Relaxed structures from a DFT study of these cases:
- an N dangling bond (backed by two Si) with added H near the interface of Si3N4 on Si(001)
- an N dangling bond (backed by two Si) near the interface of Si3N4 on Si(001)

They can include metastable forms and reference structures, such as a clean host or a free molecule. Learned potentials proposed many of the starting structures, and made any amorphous part.

A periodic cell (H17N72Si163, charge -1), relaxed in r2SCAN:
252
Lattice="11.5491 0 0 0 11.5491 0 0.5542 0.4135 28.1478" pbc="T T T"
N 6.887 3.538 0.041
Si 6.569 8.942 0.049
N 11.451 5.039 0.146
N 6.551 10.631 0.122
N 4.049 3.936 0.466
N 4.157 0.221 0.571
Si 9.72 0.471 0.816
Si 10.023 4.614 0.926
Si 9.731 8.46 0.982
Si 2.475 3.464 1.129
Si 5.652 3.804 1.21
Si 2.546 11.524 1.234
Si 2.796 7.718 1.301
Si 5.645 11.413 1.412
Si 5.199 7.829 1.539
Si 9.954 2.406 2.208
Si 2.076 5.654 2.277
Si 9.76 6.391 2.363
Si 5.873 5.809 2.516
Si 9.631 10.207 2.481
Si 5.992 1.919 2.576
Si 2.16 9.632 2.564
Si 2.257 1.813 2.697
Si 5.712 9.672 2.925
Si 8.04 2.157 3.722
Si 0.169 6.053 3.677
Si 0.183 2.144 3.777
Si 7.871 6.054 3.765
Si 0.097 9.88 3.764
Si 3.924 5.775 3.856
Si 4.137 1.933 4.046
Si 7.823 9.846 3.95
Si 3.833 9.73 4.213
Si 0.176 4.109 5.096
Si 7.919 4.08 5.108
Si 0.166 7.916 5.129
Si 0.162 0.224 5.188
Si 7.884 0.269 5.223
Si 7.844 7.883 5.24
Si 4.036 3.937 5.284
Si 3.942 7.691 5.307
Si 3.998 0.122 5.484
Si 6.009 4.034 6.549
Si 9.821 4.059 6.506
Si 9.806 7.857 6.544
Si 9.804 0.177 6.595
Si 2.054 4.031 6.553
Si 2.017 7.847 6.606
Si 5.92 7.84 6.595
Si 2.007 0.201 6.684
Si 6.004 0.184 6.681
Si 9.805 2.151 7.908
Si 9.807 5.948 7.929
Si 9.801 9.766 7.945
Si 5.967 2.15 7.972
Si 2.033 2.155 7.979
Si 2.049 5.931 7.952
Si 5.96 5.932 7.953
Si 2.063 9.766 7.971
Si 5.962 9.755 7.973
Si 4.001 2.155 9.29
Si 7.902 2.151 9.309
Si 11.68 2.151 9.343
Si 7.881 5.949 9.306
Si 11.706 5.932 9.332
Si 4.002 5.957 9.282
Si 7.879 9.739 9.334
Si 11.711 9.745 9.348
Si 4.012 9.775 9.306
Si 4.011 0.187 10.593
Si 7.886 0.184 10.597
Si 11.71 0.176 10.622
Si 3.993 4.071 10.678
Si 7.875 4.067 10.71
Si 11.71 4.061 10.738
Si 4.009 7.846 10.697
Si 7.867 7.819 10.736
Si 11.722 7.817 10.743
Si 5.945 0.224 11.919
Si 2.098 0.206 11.955
Si 5.91 4.085 12.04
Si 9.793 11.673 11.963
Si 2.106 4.08 12.095
Si 9.792 4.072 12.088
Si 2.114 7.832 12.12
Si 5.913 7.829 12.098
Si 9.792 7.784 12.105
Si 5.88 2.127 13.311
Si 9.803 2.059 13.265
Si 2.07 9.857 13.329
Si 5.973 9.871 13.275
Si 2.142 2.103 13.352
Si 9.792 9.759 13.352
Si 2.137 5.932 13.601
Si 5.879 5.913 13.558
Si 9.799 5.918 13.592
Si 7.851 2.021 14.528
Si 11.724 2.024 14.594
Si 4.044 10.022 14.572
Si 7.86 9.739 14.676
Si 11.704 9.78 14.714
Si 4.024 2.193 14.79
Si 7.808 5.846 14.92
Si 11.759 5.926 14.988
Si 4.024 5.927 15.114
Si 7.851 11.72 15.923
Si 4.12 8.222 15.976
Si 11.641 11.726 16.023
Si 4.014 0.281 16.127
Si 7.87 3.742 16.078
Si 11.721 3.791 16.098
Si 7.771 7.867 16.148
Si 11.839 7.98 16.247
Si 3.999 3.804 16.575
H 9.61 9.789 17.131
Si 9.683 0.679 17.289
Si 9.801 3.155 17.284
Si 9.741 8.302 17.312
Si 2.36 8.68 17.401
Si 6.032 11.702 17.389
Si 1.993 11.787 17.402
Si 5.908 8.53 17.468
Si 6.179 3.219 17.646
Si 1.813 3.31 17.734
N 6.075 10.134 18.183
N 2.113 10.248 18.261
N 1.632 1.641 18.482
N 6.287 1.551 18.454
N 2.775 7.434 18.551
N 5.659 7.378 18.744
H 6.389 6.674 18.815
N 9.815 4 18.871
N 6.66 4.337 18.944
N 1.347 4.528 18.94
H 11.591 7.183 18.905
H 6.804 10.098 18.906
N 4.028 5.099 19.433
Si 4.184 6.833 19.415
N 11.137 9.891 19.441
Si 9.932 11.155 19.408
Si 1.361 7.333 19.548
Si 9.826 8.714 19.619
Si 8.237 4.068 19.673
Si 11.341 4.249 19.761
Si 1.25 10.15 19.798
Si 0.792 1.367 20.055
N 8.754 10.078 20.128
N 10.678 0.87 20.227
Si 6.43 1.685 20.218
Si 5.38 4.302 20.191
Si 2.482 4.893 20.268
H 10.059 1.649 20.426
N 7.84 2.618 20.609
N 1.642 8.733 20.553
N 5.12 2.704 20.698
N 0.516 2.926 20.656
N 1.754 6.332 20.821
N 1.602 11.536 20.81
H 4.022 10.267 20.867
N 9.305 7.759 20.985
H 6.141 8.661 21.042
N 8.406 5.047 21.086
N 4.164 7.172 21.187
N 10.964 5.067 21.269
N 6.006 0.558 21.5
Si 2.587 7.726 21.539
H 6.534 5.79 21.612
Si 8.363 9.214 21.61
N 5.791 5.105 21.665
Si 9.608 6.15 21.688
N 6.635 9.216 21.739
N 3.105 4.372 21.81
N 4.003 10.396 21.881
Si 11.265 3.486 22.05
Si 8.316 3.585 21.995
Si 4.901 1.793 22.158
Si 4.296 5.702 22.223
Si 2.668 11.472 22.237
Si 5.715 10.57 22.297
N 3.186 1.575 22.357
N 9.8 2.77 22.375
H 11.612 8.786 22.53
Si 2.52 3.106 22.84
H 11.036 11.571 22.803
N 11.322 7.969 23.056
N 2.421 8.079 23.122
N 0.837 3.036 23.215
N 8.982 9.536 23.235
N 9.301 6.417 23.417
N 8.007 3.806 23.701
N 5.459 2.03 23.811
Si 9.835 8.08 23.844
N 2.112 10.837 23.807
N 10.907 11.519 23.813
N 8.239 0.942 23.857
Si 9.124 2.414 23.907
N 4.229 5.942 23.922
Si 1.119 7.424 23.948
N 6.068 10.819 24.003
N 1.368 5.782 24.094
H 4.447 7.912 24.247
Si 9.245 11.079 24.187
Si 2.682 9.246 24.326
Si 6.605 0.878 24.447
N 3.101 3.526 24.371
Si 8.403 5.324 24.483
H 0.617 5.278 24.566
N 4.32 8.821 24.685
Si 12.001 2.755 24.849
Si 2.832 5.197 24.766
Si 0.814 11.543 24.78
N 7.053 6.299 24.88
Si 5.507 5.636 25.024
N 10.294 2.521 25.07
Si 4.483 2.793 25.07
N 1.422 8.436 25.334
Si 5.576 9.761 25.291
N 1.309 1.488 25.528
N 10.113 8.397 25.562
N 5.257 4.132 25.792
N 11.967 4.093 25.903
N 8.821 10.833 25.859
N 9.126 4.89 26.003
N 11.903 10.712 26.148
N 6.588 1.001 26.188
N 3.939 1.717 26.3
Si 10.329 3.739 26.259
N 6.996 8.834 26.281
Si 11.685 9.031 26.286
Si 6.786 7.067 26.447
Si 8.835 9.222 26.365
N 2.825 5.33 26.489
N 4.758 10.571 26.518
N 5.208 6.513 26.571
Si 2.32 1.73 26.939
Si 5.045 0.626 26.998
H 4.053 10.026 26.997
Si 8.01 11.931 27.04
Si 4.442 5.059 27.072
Si 1.387 4.621 27.213
H 10.222 3.222 27.615
Si 8.624 5.086 27.692
N 7.809 6.58 27.689
Si 11.999 11.088 27.828
N 9.033 1.315 27.919
N 2.093 3.182 27.918
H 2.994 8.355 28.019
N 11.606 9.273 28.041
N 2.044 11.888 27.989
H 7.783 2.984 28.144
H 8.398 7.311 28.076
N 8.851 9.002 28.073

A periodic cell (H17N72Si163, charge -1), relaxed in HSE06:
252
Lattice="11.5491 0 0 0 11.5491 0 0.5542 0.4135 28.1478" pbc="T T T"
H 7.231 2.573 0.003
N 6.891 3.54 0.049
Si 6.561 8.935 0.037
N 6.539 10.623 0.12
N 11.459 5.017 0.162
N 4.054 3.943 0.469
N 4.152 0.218 0.571
Si 9.711 0.464 0.819
Si 10.024 4.603 0.928
Si 9.727 8.461 0.973
Si 2.483 3.465 1.127
Si 5.653 3.806 1.212
Si 2.542 11.525 1.233
Si 2.802 7.717 1.323
Si 5.638 11.407 1.41
Si 5.201 7.826 1.55
Si 9.949 2.4 2.208
Si 2.078 5.649 2.28
Si 9.763 6.387 2.357
Si 5.876 5.806 2.521
Si 9.632 10.203 2.481
Si 5.989 1.915 2.574
Si 2.165 9.636 2.573
Si 2.259 1.814 2.697
Si 5.712 9.672 2.929
Si 8.037 2.152 3.722
Si 0.17 6.05 3.676
Si 0.182 2.142 3.776
Si 7.876 6.053 3.766
Si 0.099 9.879 3.766
Si 3.924 5.774 3.857
Si 4.138 1.932 4.049
Si 7.824 9.845 3.952
Si 3.835 9.734 4.22
Si 0.175 4.107 5.096
Si 7.92 4.077 5.108
Si 0.168 7.914 5.129
Si 0.162 0.223 5.188
Si 7.886 0.268 5.225
Si 7.846 7.882 5.24
Si 4.037 3.937 5.286
Si 3.943 7.691 5.306
Si 4 0.124 5.49
Si 6.01 4.034 6.549
Si 9.822 4.057 6.507
Si 9.809 7.856 6.544
Si 9.805 0.176 6.596
Si 2.054 4.031 6.553
Si 2.018 7.846 6.606
Si 5.921 7.84 6.594
Si 2.007 0.202 6.686
Si 6.007 0.184 6.684
Si 9.806 2.15 7.91
Si 9.808 5.947 7.93
Si 9.803 9.764 7.946
Si 2.033 2.156 7.98
Si 5.969 2.15 7.973
Si 2.049 5.931 7.953
Si 5.961 5.932 7.953
Si 2.063 9.766 7.971
Si 5.964 9.754 7.973
Si 4.002 2.155 9.291
Si 7.903 2.151 9.31
Si 11.68 2.151 9.345
Si 7.882 5.948 9.306
Si 11.707 5.932 9.332
Si 4.003 5.956 9.281
Si 7.88 9.737 9.335
Si 11.712 9.744 9.349
Si 4.013 9.774 9.306
Si 4.012 0.186 10.593
Si 7.886 0.184 10.597
Si 11.711 0.176 10.622
Si 3.995 4.071 10.678
Si 7.876 4.067 10.711
Si 11.711 4.061 10.739
Si 4.01 7.845 10.697
Si 7.867 7.818 10.737
Si 11.723 7.817 10.744
Si 5.946 0.223 11.919
Si 2.099 0.205 11.955
Si 5.911 4.085 12.041
Si 9.793 11.673 11.963
Si 2.107 4.08 12.094
Si 9.793 4.074 12.089
Si 2.115 7.83 12.121
Si 5.914 7.828 12.1
Si 9.792 7.784 12.107
Si 5.881 2.126 13.312
Si 9.804 2.061 13.265
Si 2.07 9.857 13.328
Si 5.975 9.871 13.276
Si 2.143 2.103 13.351
Si 9.791 9.76 13.353
Si 2.138 5.93 13.601
Si 5.88 5.912 13.561
Si 9.799 5.919 13.594
Si 7.853 2.023 14.528
Si 11.725 2.026 14.593
Si 4.044 10.021 14.571
Si 7.86 9.741 14.68
Si 11.704 9.78 14.712
Si 4.024 2.191 14.79
Si 7.81 5.846 14.924
Si 11.76 5.926 14.988
Si 4.024 5.92 15.115
Si 7.852 11.725 15.925
Si 4.118 8.218 15.972
Si 11.643 11.728 16.019
Si 4.016 0.279 16.127
Si 7.868 3.739 16.082
Si 11.72 3.79 16.099
Si 7.774 7.871 16.15
Si 11.839 7.983 16.245
Si 3.998 3.801 16.574
H 9.617 9.809 17.121
Si 9.688 0.68 17.284
Si 9.8 3.151 17.287
Si 9.745 8.32 17.309
Si 2.357 8.682 17.397
Si 6.033 11.705 17.391
Si 1.993 11.789 17.399
Si 5.904 8.531 17.464
Si 6.176 3.212 17.653
Si 1.811 3.307 17.735
N 6.083 10.133 18.171
N 2.113 10.248 18.254
N 1.633 1.641 18.477
N 6.284 1.551 18.46
N 2.771 7.433 18.543
N 5.646 7.378 18.736
H 6.376 6.678 18.812
N 9.812 3.994 18.871
N 6.656 4.332 18.946
N 1.343 4.522 18.942
H 11.592 7.196 18.886
H 6.811 10.094 18.892
N 4.023 5.097 19.429
Si 4.175 6.831 19.412
N 11.146 9.886 19.432
Si 9.945 11.15 19.399
Si 1.361 7.336 19.538
Si 9.835 8.715 19.62
Si 8.234 4.066 19.674
Si 11.338 4.242 19.762
Si 1.257 10.151 19.791
Si 0.799 1.365 20.048
N 8.772 10.076 20.125
N 10.69 0.866 20.214
Si 6.426 1.696 20.222
Si 5.375 4.303 20.192
Si 2.478 4.895 20.264
H 10.073 1.639 20.436
N 1.645 8.732 20.545
N 7.836 2.625 20.614
N 5.117 2.707 20.705
N 0.515 2.922 20.655
N 1.748 6.333 20.813
N 1.612 11.536 20.802
H 4.021 10.264 20.88
N 9.312 7.762 20.986
H 6.149 8.673 21.047
N 8.406 5.049 21.085
N 4.155 7.167 21.182
N 10.959 5.06 21.268
N 6.007 0.569 21.506
Si 2.581 7.721 21.534
H 6.534 5.786 21.607
Si 8.373 9.22 21.608
N 5.786 5.109 21.659
Si 9.609 6.152 21.691
N 6.646 9.235 21.732
N 3.103 4.375 21.805
N 4.009 10.407 21.888
Si 11.263 3.482 22.048
Si 8.322 3.588 21.995
Si 4.901 1.795 22.164
Si 4.29 5.7 22.217
Si 2.669 11.478 22.235
Si 5.72 10.581 22.299
N 3.186 1.579 22.357
N 9.799 2.764 22.371
H 11.613 8.758 22.517
Si 2.519 3.11 22.837
H 11.027 11.581 22.812
N 11.32 7.953 23.055
N 2.416 8.081 23.117
N 0.838 3.044 23.214
N 8.989 9.541 23.231
N 9.291 6.423 23.416
N 8.018 3.808 23.698
N 5.457 2.027 23.816
Si 9.833 8.083 23.838
N 2.103 10.845 23.799
N 10.9 11.53 23.82
N 8.24 0.946 23.869
Si 9.13 2.415 23.907
N 4.228 5.94 23.918
Si 1.12 7.423 23.951
N 6.074 10.818 24.006
N 1.375 5.784 24.109
Si 9.242 11.081 24.193
H 4.432 7.921 24.253
Si 2.672 9.256 24.316
N 3.1 3.522 24.37
Si 6.604 0.877 24.453
Si 8.405 5.324 24.485
H 0.63 5.28 24.588
N 4.309 8.833 24.682
Si 12.009 2.763 24.849
Si 2.839 5.192 24.771
Si 0.81 11.551 24.779
N 7.05 6.289 24.886
Si 5.501 5.633 25.024
N 10.302 2.536 25.066
Si 4.479 2.787 25.072
N 1.414 8.449 25.323
Si 5.574 9.762 25.291
N 1.31 1.491 25.529
N 10.109 8.406 25.555
N 5.246 4.132 25.79
N 11.972 4.096 25.908
N 8.811 10.831 25.86
N 9.13 4.895 26.006
N 11.9 10.721 26.146
N 6.584 0.997 26.192
N 3.939 1.709 26.3
Si 10.334 3.745 26.261
N 6.992 8.829 26.282
Si 11.676 9.043 26.275
Si 6.784 7.06 26.447
Si 8.83 9.221 26.363
N 2.827 5.327 26.494
N 4.763 10.564 26.524
N 5.206 6.508 26.566
Si 2.322 1.727 26.941
Si 5.045 0.619 27.001
H 4.05 10.022 26.991
Si 8.002 11.925 27.044
Si 4.441 5.054 27.072
Si 1.393 4.614 27.221
H 10.216 3.215 27.617
Si 8.624 5.086 27.693
N 7.803 6.579 27.694
Si 11.992 11.091 27.827
N 9.024 1.305 27.926
N 2.107 3.179 27.919
H 3 8.354 28.043
N 11.595 9.282 28.03
N 2.036 11.889 27.994
H 8.394 7.313 28.07
N 8.844 8.998 28.068

A periodic cell (H17N72Si163, charge +1), relaxed in HSE06:
252
Lattice="11.5491 0 0 0 11.5491 0 0.5542 0.4135 28.1478" pbc="T T T"
Si 6.557 8.96 0.009
N 6.943 3.559 0.083
N 6.572 10.649 0.125
N 11.474 4.971 0.197
N 4.077 3.927 0.471
N 4.163 0.229 0.569
Si 9.735 0.425 0.792
Si 10.059 4.518 0.929
Si 9.725 8.472 0.919
Si 2.517 3.423 1.116
Si 5.673 3.814 1.227
Si 2.557 11.521 1.222
Si 2.804 7.727 1.304
Si 5.648 11.417 1.405
Si 5.203 7.844 1.528
Si 9.952 2.328 2.268
Si 2.084 5.657 2.267
Si 9.746 6.428 2.37
Si 5.867 5.825 2.508
Si 9.641 10.157 2.52
Si 5.996 1.917 2.58
Si 2.172 9.633 2.574
Si 2.272 1.8 2.712
Si 5.707 9.675 2.921
Si 8.026 2.139 3.75
Si 0.175 6.006 3.655
Si 0.206 2.117 3.797
Si 7.864 6.041 3.764
Si 0.112 9.864 3.769
Si 3.929 5.767 3.857
Si 7.808 9.843 3.958
Si 4.149 1.923 4.058
Si 3.836 9.732 4.222
Si 0.171 4.092 5.114
Si 7.92 4.073 5.123
Si 0.144 7.9 5.132
Si 0.166 0.203 5.214
Si 7.888 0.257 5.247
Si 7.845 7.881 5.25
Si 4.033 3.932 5.287
Si 3.938 7.683 5.304
Si 4.004 0.113 5.499
Si 9.82 4.05 6.52
Si 9.805 0.164 6.61
Si 2.059 4.018 6.562
Si 6.007 4.028 6.556
Si 2.012 7.821 6.601
Si 5.916 7.822 6.596
Si 9.8 7.844 6.554
Si 2.014 0.187 6.697
Si 6.005 0.171 6.696
Si 9.805 2.141 7.921
Si 9.802 5.938 7.943
Si 2.029 2.143 7.988
Si 5.966 2.141 7.977
Si 2.042 5.918 7.96
Si 5.954 5.92 7.962
Si 2.057 9.748 7.971
Si 5.964 9.74 7.977
Si 9.801 9.756 7.959
Si 4 2.147 9.294
Si 7.899 2.144 9.315
Si 3.998 5.948 9.287
Si 7.877 5.94 9.315
Si 11.703 5.925 9.341
Si 7.876 9.724 9.342
Si 4.01 9.753 9.304
Si 11.679 2.142 9.351
Si 11.71 9.729 9.355
Si 4.007 0.173 10.587
Si 7.882 0.175 10.598
Si 11.709 0.166 10.624
Si 3.988 4.062 10.68
Si 7.87 4.057 10.716
Si 11.707 4.053 10.743
Si 4.005 7.834 10.702
Si 7.862 7.809 10.744
Si 11.72 7.809 10.752
Si 5.94 0.212 11.918
Si 2.097 0.195 11.954
Si 5.905 4.079 12.043
Si 9.79 11.663 11.964
Si 2.103 4.074 12.097
Si 9.789 4.067 12.092
Si 2.113 7.822 12.126
Si 5.909 7.819 12.104
Si 9.789 7.776 12.112
Si 2.139 2.095 13.348
Si 5.873 2.118 13.309
Si 9.799 2.052 13.264
Si 2.066 9.85 13.329
Si 5.97 9.863 13.277
Si 9.787 9.754 13.354
Si 2.134 5.924 13.603
Si 5.874 5.905 13.563
Si 9.795 5.912 13.596
Si 7.847 2.017 14.527
Si 11.723 2.02 14.592
Si 4.04 10.017 14.573
Si 7.855 9.736 14.681
Si 11.702 9.775 14.713
Si 4.019 2.188 14.789
Si 7.806 5.842 14.924
Si 11.757 5.921 14.989
Si 4.019 5.915 15.118
Si 7.848 11.72 15.923
Si 4.115 8.214 15.972
Si 11.639 11.724 16.018
Si 4.012 0.277 16.127
Si 7.865 3.735 16.079
Si 11.717 3.787 16.096
Si 7.771 7.867 16.149
Si 11.837 7.978 16.245
Si 3.994 3.799 16.572
H 9.616 9.808 17.114
Si 9.686 0.679 17.28
Si 9.798 3.149 17.285
Si 9.743 8.318 17.305
Si 2.357 8.682 17.398
Si 6.029 11.703 17.392
Si 1.989 11.788 17.401
Si 5.901 8.53 17.464
Si 6.172 3.211 17.65
Si 1.808 3.305 17.736
N 6.08 10.132 18.169
N 2.11 10.247 18.254
N 1.627 1.641 18.477
N 6.282 1.551 18.458
N 2.768 7.435 18.546
N 5.645 7.376 18.735
H 6.374 6.674 18.807
N 9.812 3.988 18.872
N 6.653 4.331 18.943
N 1.34 4.519 18.943
H 11.585 7.196 18.888
H 6.804 10.093 18.894
N 4.02 5.097 19.434
Si 4.173 6.831 19.41
N 11.142 9.892 19.432
Si 9.942 11.157 19.396
Si 1.356 7.335 19.538
Si 9.833 8.721 19.612
Si 8.232 4.066 19.67
Si 11.336 4.24 19.762
Si 1.253 10.151 19.791
Si 0.794 1.369 20.05
N 8.766 10.081 20.118
N 10.684 0.873 20.216
Si 6.422 1.699 20.219
Si 5.374 4.304 20.19
Si 2.475 4.893 20.266
H 10.065 1.65 20.418
N 1.638 8.732 20.549
N 7.831 2.629 20.619
N 5.109 2.709 20.701
N 0.519 2.925 20.669
N 1.746 6.332 20.815
N 1.607 11.538 20.802
H 4.009 10.243 20.886
N 9.312 7.771 20.984
N 8.402 5.056 21.079
H 6.141 8.667 21.058
N 4.158 7.168 21.183
N 10.956 5.066 21.266
N 6.001 0.575 21.507
Si 2.581 7.72 21.528
H 6.524 5.793 21.601
Si 8.367 9.227 21.595
N 5.786 5.106 21.664
Si 9.604 6.158 21.676
N 6.642 9.239 21.734
N 3.096 4.379 21.816
N 4.004 10.408 21.892
Si 8.314 3.599 21.992
Si 11.26 3.495 22.052
Si 4.891 1.802 22.156
Si 4.288 5.701 22.214
Si 2.665 11.483 22.227
Si 5.716 10.587 22.29
N 3.177 1.584 22.367
N 9.795 2.781 22.381
H 11.62 8.729 22.464
Si 2.509 3.115 22.843
H 11.03 11.605 22.802
N 11.325 7.958 23.049
N 2.421 8.072 23.116
N 0.826 3.067 23.238
N 8.988 9.554 23.224
N 9.285 6.436 23.405
N 8.012 3.824 23.704
N 5.456 2.039 23.811
Si 9.832 8.095 23.814
N 2.1 10.846 23.797
N 10.898 11.554 23.81
N 8.237 0.957 23.864
Si 9.12 2.428 23.905
N 4.225 5.942 23.923
Si 1.119 7.424 23.942
N 6.069 10.83 24.002
N 1.366 5.785 24.135
Si 9.242 11.093 24.17
H 4.432 7.931 24.255
Si 2.671 9.257 24.303
Si 6.602 0.889 24.438
N 3.092 3.524 24.383
Si 8.398 5.348 24.462
H 0.61 5.288 24.594
N 4.304 8.839 24.691
Si 2.839 5.196 24.77
Si 0.808 11.552 24.763
Si 11.994 2.764 24.864
N 7.045 6.305 24.888
Si 5.5 5.637 25.021
N 10.281 2.543 25.085
Si 4.481 2.792 25.063
N 1.416 8.447 25.318
Si 5.57 9.776 25.278
N 1.301 1.49 25.534
N 10.108 8.407 25.542
N 5.254 4.133 25.794
N 8.821 10.845 25.849
N 11.95 4.081 25.965
N 9.128 4.931 26.001
N 11.897 10.721 26.135
N 6.597 1.013 26.188
Si 11.673 9.042 26.246
N 3.947 1.704 26.291
Si 10.301 3.755 26.259
N 6.997 8.844 26.276
Si 8.831 9.233 26.335
Si 6.777 7.078 26.44
N 2.833 5.322 26.506
N 4.793 10.563 26.544
N 5.209 6.51 26.577
Si 2.334 1.711 26.922
Si 5.06 0.627 26.993
H 4.045 10.039 26.974
Si 8.018 11.939 27.021
Si 4.455 5.051 27.071
Si 1.428 4.589 27.228
H 10.094 3.289 27.654
Si 8.611 5.126 27.661
N 7.8 6.607 27.7
Si 12.017 11.071 27.807
N 9.061 1.308 27.917
N 2.128 3.155 27.923
H 2.99 8.358 28.028
N 8.847 9.016 28.049
N 11.609 9.268 28.014
N 2.047 11.879 27.989
H 7.809 3 28.14
H 8.395 7.345 28.064
